Relaxed structures: P21/c Sr2B2O5(100) on I-42d CuGaSe2(101)

1 cell of Sr2B2O5(100) on 2 of CuGaSe2(101), with [010] along [010]; the film is strained by +4.9% and +4.7% in the plane and −4.9% along its normal. The learned potential PET-MAD placed the film on the substrate, for up to three pairs of terminations. DFT then relaxed up to 6 Å on each side of the interface, with the rest of the substrate held and the rest of the film rigid, and the same atoms of each slab alone.

The interface (24 B, 20 Cu, 20 Ga, 60 O, 40 Se and 24 Sr atoms), relaxed in r2SCAN+rVV10:
188
Lattice="5.5943 0 0 0 12.3769 0 0 0 60.48" pbc="T T F"
Se 3.815 1.667 7.508
Se 1.018 7.855 7.508
Cu 5.514 0.382 8.198
Cu 2.717 6.571 8.198
Cu 5.272 2.949 8.793
Cu 2.475 9.137 8.793
Se 4.3 5.226 9.091
Se 1.503 11.415 9.091
Ga 2.882 1.01 9.599
Ga 0.085 7.199 9.599
Se 1.42 2.841 10.344
Se 4.217 9.029 10.344
Ga 2.802 4.752 10.941
Ga 0.004 10.941 10.941
Se 4.192 0.419 11.579
Se 1.395 6.607 11.579
Cu 5.589 2.265 12.183
Cu 2.792 8.454 12.183
Se 4.217 4.126 12.806
Se 1.42 10.314 12.806
Cu 0 5.989 13.43
Cu 2.797 12.177 13.43
Se 1.399 1.654 14.034
Se 4.196 7.842 14.034
Ga 2.797 3.527 14.678
Ga 0 9.715 14.678
Se 1.377 5.39 15.301
Se 4.174 11.579 15.301
Ga 0 1.065 15.925
Ga 2.797 7.253 15.925
Se 4.196 2.938 16.568
Se 1.399 9.126 16.568
Cu 0 4.791 17.173
Cu 2.797 10.98 17.173
Se 1.42 0.466 17.796
Se 4.217 6.654 17.796
Cu 2.797 2.329 18.42
Cu 0 8.518 18.42
Se 1.399 4.183 19.025
Se 4.196 10.371 19.025
Ga 2.797 6.055 19.668
Ga 0 12.244 19.668
Se 4.174 1.73 20.292
Se 1.377 7.919 20.292
Ga 0 3.593 20.915
Ga 2.797 9.782 20.915
Se 4.196 5.466 21.558
Se 1.399 11.655 21.558
Cu 2.797 1.131 22.163
Cu 0 7.32 22.163
Se 1.42 2.994 22.787
Se 4.217 9.183 22.787
Cu 2.797 4.858 23.41
Cu 0 11.046 23.41
Se 4.196 0.523 24.015
Se 1.399 6.711 24.015
Ga 0 2.396 24.658
Ga 2.797 8.584 24.658
Se 4.174 4.259 25.282
Se 1.377 10.447 25.282
Ga 0 6.122 25.906
Ga 2.797 12.31 25.906
Se 1.396 1.802 26.561
Se 4.184 7.987 26.556
Cu 0 9.822 27.142
Cu 2.833 3.621 27.169
Se 1.474 5.526 27.726
Se 4.253 11.716 27.75
Cu 0.011 1.206 28.436
Cu 2.792 7.411 28.439
Se 1.354 9.244 29.028
Se 4.201 3.047 29.057
Ga 0.024 4.975 29.544
Ga 2.803 11.114 29.563
Se 1.418 0.589 30.298
Se 4.215 6.79 30.277
Ga 2.724 2.509 30.926
Ga 5.557 8.69 30.955
Se 1.348 4.396 31.461
Se 3.968 10.423 31.52
O 3.539 2.487 32.637
O 0.983 8.616 32.551
Sr 4.153 5.086 32.941
Sr 0.844 11.489 33.001
B 4.168 1.425 33.306
O 5.479 1.295 33.445
B 0.525 7.592 33.383
O 4.828 7.308 33.52
O 3.215 0.557 33.918
O 1.547 6.879 34.066
B 1.462 5.548 34.585
B 3.435 11.672 34.566
Sr 1.512 2.592 34.749
O 0.292 4.868 34.707
O 4.648 11.094 34.697
Sr 3.316 8.716 34.761
O 2.658 4.949 34.863
O 2.272 11.043 34.919
O 5.416 2.307 36.572
Sr 4.375 4.679 36.638
O 5.035 8.486 36.568
O 3.039 2.351 36.737
Sr 0.496 10.839 36.659
O 1.814 8.554 36.78
B 4.228 1.708 36.898
B 0.63 7.898 36.908
O 4.352 0.427 37.496
O 0.512 6.614 37.494
B 1.336 5.627 38.161
B 3.529 11.816 38.162
O 2.693 5.767 38.283
O 2.172 11.96 38.285
Sr 1.353 2.089 38.531
Sr 3.511 8.272 38.532
O 0.585 4.569 38.605
O 4.278 10.756 38.605
O 3.381 2.382 40.16
Sr 4.151 4.861 40.231
O 1.482 8.571 40.161
Sr 0.717 11.058 40.233
O 5.488 1.183 40.481
O 4.97 7.369 40.48
B 4.13 1.321 40.599
B 0.733 7.51 40.6
O 3.309 0.329 41.262
O 1.555 6.517 41.263
B 1.439 5.229 41.862
B 3.427 11.418 41.863
O 0.254 4.569 41.987
O 4.613 10.761 41.987
Sr 1.573 2.23 42.143
Sr 3.29 8.418 42.141
O 2.628 4.653 42.227
O 2.239 10.841 42.228
O 5.423 1.811 43.868
Sr 4.371 4.235 43.948
O 5.035 7.998 43.866
Sr 0.495 10.42 43.949
O 3.049 1.889 44.104
O 1.816 8.076 44.103
B 4.235 1.23 44.228
B 0.63 7.418 44.226
O 0.512 6.128 44.822
O 4.352 12.318 44.824
B 1.336 5.141 45.489
B 3.529 11.33 45.49
O 2.693 5.281 45.611
O 2.172 11.474 45.612
Sr 1.353 1.603 45.859
O 0.585 4.083 45.933
Sr 3.511 7.786 45.86
O 4.278 10.27 45.932
O 3.381 1.896 47.487
O 1.482 8.085 47.489
Sr 4.151 4.375 47.559
Sr 0.717 10.572 47.561
O 5.488 0.698 47.809
O 4.97 6.883 47.808
B 4.13 0.835 47.927
B 0.733 7.024 47.928
O 1.555 6.031 48.591
O 3.309 12.22 48.59
B 1.44 4.746 49.182
B 3.426 10.935 49.183
O 0.26 4.089 49.326
O 4.608 10.28 49.324
Sr 1.587 1.806 49.425
Sr 3.277 7.994 49.424
O 2.629 4.162 49.526
O 2.238 10.351 49.528
O 5.392 1.372 51.073
O 5.07 7.561 51.069
Sr 4.371 3.835 51.354
Sr 0.495 10.021 51.354
B 4.239 0.816 51.535
O 3.06 1.49 51.461
B 0.629 7.004 51.534
O 1.808 7.678 51.462
O 0.45 5.793 52.258
O 4.414 11.981 52.259
B 1.417 4.759 52.692
B 3.447 10.948 52.694
O 2.718 5.092 52.819
O 2.147 11.281 52.821
O 0.841 3.553 52.873
O 4.024 9.741 52.874
Sr 1.25 1.15 52.964
Sr 3.622 7.335 52.963

The strained slab of P21/c Sr2B2O5(100) alone (24 B, 60 O and 24 Sr atoms), relaxed in r2SCAN+rVV10:
108
Lattice="5.5943 0 0 0 12.3769 0 0 0 33.6" pbc="T T F"
Sr 4.051 5.308 6.875
Sr 0.816 11.497 6.877
O 5.526 1.36 7.036
O 3.655 2.911 6.962
O 4.933 7.549 7.035
O 1.209 9.101 6.962
B 4.226 1.703 7.167
B 0.638 7.893 7.166
O 3.255 0.684 7.611
O 1.61 6.873 7.609
B 1.441 5.652 8.312
B 3.425 11.84 8.315
O 0.263 4.974 8.388
O 4.603 11.163 8.389
Sr 1.578 2.631 8.495
Sr 3.286 8.819 8.496
O 2.601 5.094 8.765
O 2.265 11.281 8.768
O 5.427 2.3 10.312
O 5.029 8.488 10.313
Sr 4.384 4.66 10.417
Sr 0.479 10.848 10.42
O 3.054 2.376 10.523
O 1.808 8.563 10.523
B 4.237 1.717 10.66
B 0.625 7.905 10.659
O 0.511 6.619 11.249
O 4.351 0.432 11.251
B 1.334 5.632 11.916
B 3.527 11.82 11.917
O 2.691 5.771 12.038
O 2.171 11.965 12.04
Sr 1.352 2.094 12.286
Sr 3.51 8.277 12.287
O 0.584 4.573 12.36
O 4.276 10.76 12.359
O 3.379 2.386 13.915
O 1.481 8.576 13.916
Sr 4.15 4.866 13.986
Sr 0.716 11.063 13.988
O 5.487 1.188 14.236
O 4.969 7.373 14.235
B 4.129 1.326 14.354
B 0.732 7.514 14.355
O 3.307 0.333 15.017
O 1.553 6.522 15.018
B 1.438 5.234 15.617
B 3.426 11.423 15.618
O 0.253 4.574 15.742
O 4.612 10.766 15.742
Sr 1.571 2.235 15.898
Sr 3.289 8.423 15.896
O 2.627 4.657 15.982
O 2.238 10.845 15.983
O 5.422 1.816 17.623
O 5.034 8.003 17.621
Sr 4.37 4.239 17.703
Sr 0.493 10.424 17.704
O 3.048 1.894 17.859
O 1.815 8.08 17.858
B 4.234 1.235 17.983
B 0.628 7.422 17.981
O 0.511 6.133 18.577
O 4.351 12.323 18.579
B 1.334 5.146 19.244
B 3.527 11.334 19.245
O 2.691 5.285 19.366
O 2.171 11.479 19.367
Sr 1.352 1.608 19.614
Sr 3.51 7.79 19.615
O 0.584 4.087 19.688
O 4.276 10.274 19.687
O 3.379 1.9 21.242
O 1.481 8.09 21.244
Sr 4.15 4.38 21.314
Sr 0.716 10.577 21.316
O 5.487 0.702 21.564
O 4.969 6.887 21.563
B 4.129 0.84 21.682
B 0.732 7.029 21.683
O 1.553 6.036 22.346
O 3.307 12.224 22.345
B 1.439 4.751 22.937
B 3.425 10.94 22.938
O 0.258 4.093 23.081
O 4.606 10.285 23.079
Sr 1.586 1.811 23.18
Sr 3.276 7.999 23.179
O 2.628 4.167 23.281
O 2.236 10.355 23.283
O 5.391 1.377 24.828
O 5.069 7.566 24.824
Sr 4.37 3.839 25.109
Sr 0.493 10.026 25.109
O 3.058 1.495 25.216
O 1.807 7.683 25.217
B 4.237 0.82 25.29
B 0.627 7.009 25.288
O 0.449 5.798 26.012
O 4.413 11.985 26.014
B 1.416 4.764 26.447
B 3.446 10.952 26.449
O 0.839 3.558 26.628
O 2.717 5.096 26.574
O 4.022 9.746 26.629
O 2.145 11.286 26.576
Sr 1.248 1.155 26.719
Sr 3.621 7.339 26.718

The interface (24 B, 20 Cu, 20 Ga, 60 O, 40 Se and 24 Sr atoms), relaxed in r2SCAN+rVV10:
188
Lattice="5.5943 0 0 0 12.3769 0 0 0 60.48" pbc="T T F"
Se 4.212 5.305 7.496
Se 1.415 11.493 7.496
Se 1.314 2.914 8.507
Se 4.111 9.103 8.507
Ga 2.404 0.838 8.684
Ga 5.201 7.027 8.684
Ga 2.785 4.657 9.281
Ga 5.582 10.845 9.281
Se 4.281 0.423 10.06
Se 1.484 6.612 10.06
Cu 0.112 2.336 10.5
Cu 2.91 8.524 10.5
Se 4.198 4.105 11.197
Se 1.401 10.294 11.197
Cu 5.562 5.978 11.813
Cu 2.765 12.167 11.813
Se 1.393 1.666 12.431
Se 4.191 7.855 12.431
Ga 2.797 3.527 13.072
Ga 0 9.715 13.072
Se 1.377 5.39 13.696
Se 4.174 11.579 13.696
Ga 0 1.065 14.32
Ga 2.797 7.253 14.32
Se 4.196 2.938 14.963
Se 1.399 9.126 14.963
Cu 0 4.791 15.567
Cu 2.797 10.98 15.567
Se 1.42 0.466 16.191
Se 4.217 6.654 16.191
Cu 2.797 2.329 16.815
Cu 0 8.518 16.815
Se 1.399 4.183 17.419
Se 4.196 10.371 17.419
Ga 2.797 6.055 18.063
Ga 0 12.244 18.063
Se 4.174 1.73 18.686
Se 1.377 7.919 18.686
Ga 0 3.593 19.31
Ga 2.797 9.782 19.31
Se 4.196 5.466 19.953
Se 1.399 11.655 19.953
Cu 2.797 1.131 20.558
Cu 0 7.32 20.558
Se 1.42 2.994 21.181
Se 4.217 9.183 21.181
Cu 2.797 4.858 21.805
Cu 0 11.046 21.805
Se 4.196 0.523 22.41
Se 1.399 6.711 22.41
Ga 0 2.396 23.053
Ga 2.797 8.584 23.053
Se 4.174 4.259 23.677
Se 1.377 10.447 23.677
Ga 0 6.122 24.3
Ga 2.797 12.31 24.3
Se 1.399 1.806 24.943
Se 4.196 7.995 24.943
Cu 2.797 3.66 25.548
Cu 0 9.848 25.548
Se 1.42 5.523 26.172
Se 4.217 11.711 26.172
Cu 0.037 1.165 26.824
Cu 2.799 7.383 26.815
Se 4.216 3.029 27.351
Se 1.391 9.242 27.388
Ga 5.588 4.889 28.012
Ga 2.814 11.072 28.041
Se 4.242 6.809 28.643
Se 1.452 0.601 28.673
Ga 2.914 2.476 29.303
Ga 0.078 8.676 29.345
Se 1.433 4.342 29.863
Cu 5.227 0.18 30.048
Cu 2.427 6.47 30.028
Se 4.135 10.473 29.974
Se 4.08 1.814 31.266
Se 1.188 7.96 31.319
Cu 0.181 3.321 31.537
Cu 2.53 9.803 31.65
Sr 1.619 0.913 33.064
Sr 4.018 7.074 33.053
O 1.217 3.352 33.183
O 2.517 11.048 33.242
O 4.322 9.492 33.299
O 3.118 4.843 33.37
B 1.817 4.56 33.483
B 3.825 10.719 33.531
O 0.853 5.495 33.99
O 4.741 11.67 34.054
B 4.571 0.582 34.633
B 1.02 6.759 34.614
O 3.369 1.206 34.712
O 2.205 7.415 34.676
Sr 4.71 3.563 34.809
Sr 0.852 9.698 34.785
O 0.141 1.191 34.985
O 5.447 7.332 35.021
O 2.978 3.879 36.588
O 2.592 10.089 36.556
Sr 1.92 1.521 36.694
Sr 3.65 7.708 36.673
O 0.609 3.807 36.805
O 4.963 9.993 36.801
B 1.792 4.468 36.938
B 3.783 10.66 36.924
O 1.911 5.753 37.523
O 3.666 11.942 37.52
B 4.489 0.553 38.188
B 1.088 6.741 38.188
O 0.252 0.413 38.31
O 5.325 6.597 38.311
O 3.738 1.611 38.631
Sr 4.506 4.09 38.558
O 1.836 7.801 38.631
Sr 1.07 10.285 38.559
O 0.939 3.798 40.186
O 4.635 9.986 40.187
Sr 1.71 1.319 40.257
Sr 3.87 7.499 40.259
O 3.047 4.996 40.507
O 2.529 11.188 40.507
B 1.689 4.859 40.626
B 3.886 11.047 40.626
O 0.868 5.851 41.288
O 4.708 12.04 41.289
B 4.592 0.951 41.888
B 0.986 7.138 41.889
O 3.407 1.611 42.013
O 2.172 7.795 42.013
Sr 4.726 3.95 42.169
Sr 0.849 10.138 42.167
O 0.187 1.527 42.253
O 5.392 7.716 42.255
O 2.982 4.369 43.894
O 2.594 10.558 43.892
Sr 1.93 1.945 43.975
Sr 3.648 8.137 43.975
O 0.608 4.29 44.131
O 4.969 10.481 44.129
B 1.794 4.95 44.255
B 3.783 11.139 44.252
O 3.666 0.051 44.848
O 1.911 6.239 44.85
B 4.489 1.039 45.515
B 1.088 7.227 45.516
O 0.252 0.899 45.637
O 5.325 7.083 45.639
Sr 4.506 4.577 45.885
Sr 1.07 10.771 45.887
O 3.738 2.097 45.959
O 1.836 8.287 45.959
O 0.939 4.284 47.514
O 4.635 10.472 47.515
Sr 1.71 1.805 47.585
Sr 3.87 7.985 47.587
O 3.047 5.482 47.835
O 2.529 11.674 47.835
B 1.689 5.345 47.953
B 3.886 11.533 47.954
O 4.708 0.149 48.617
O 0.868 6.337 48.616
B 4.594 1.434 49.208
B 0.985 7.622 49.209
O 3.413 2.091 49.352
O 2.167 8.277 49.351
Sr 4.74 4.374 49.452
Sr 0.836 10.562 49.45
O 0.188 2.018 49.552
O 5.391 8.206 49.554
O 2.951 4.808 51.099
O 2.629 10.996 51.095
Sr 1.93 2.345 51.38
Sr 3.648 8.535 51.38
O 0.619 4.689 51.487
O 4.961 10.879 51.488
B 1.797 5.364 51.561
B 3.782 11.552 51.56
O 3.603 0.387 52.284
O 1.973 6.576 52.285
B 4.57 1.421 52.718
B 1.006 7.609 52.721
O 0.277 1.088 52.845
O 5.3 7.276 52.848
O 3.994 2.627 52.899
O 1.583 8.815 52.9
Sr 4.403 5.03 52.99
Sr 1.181 11.222 52.989
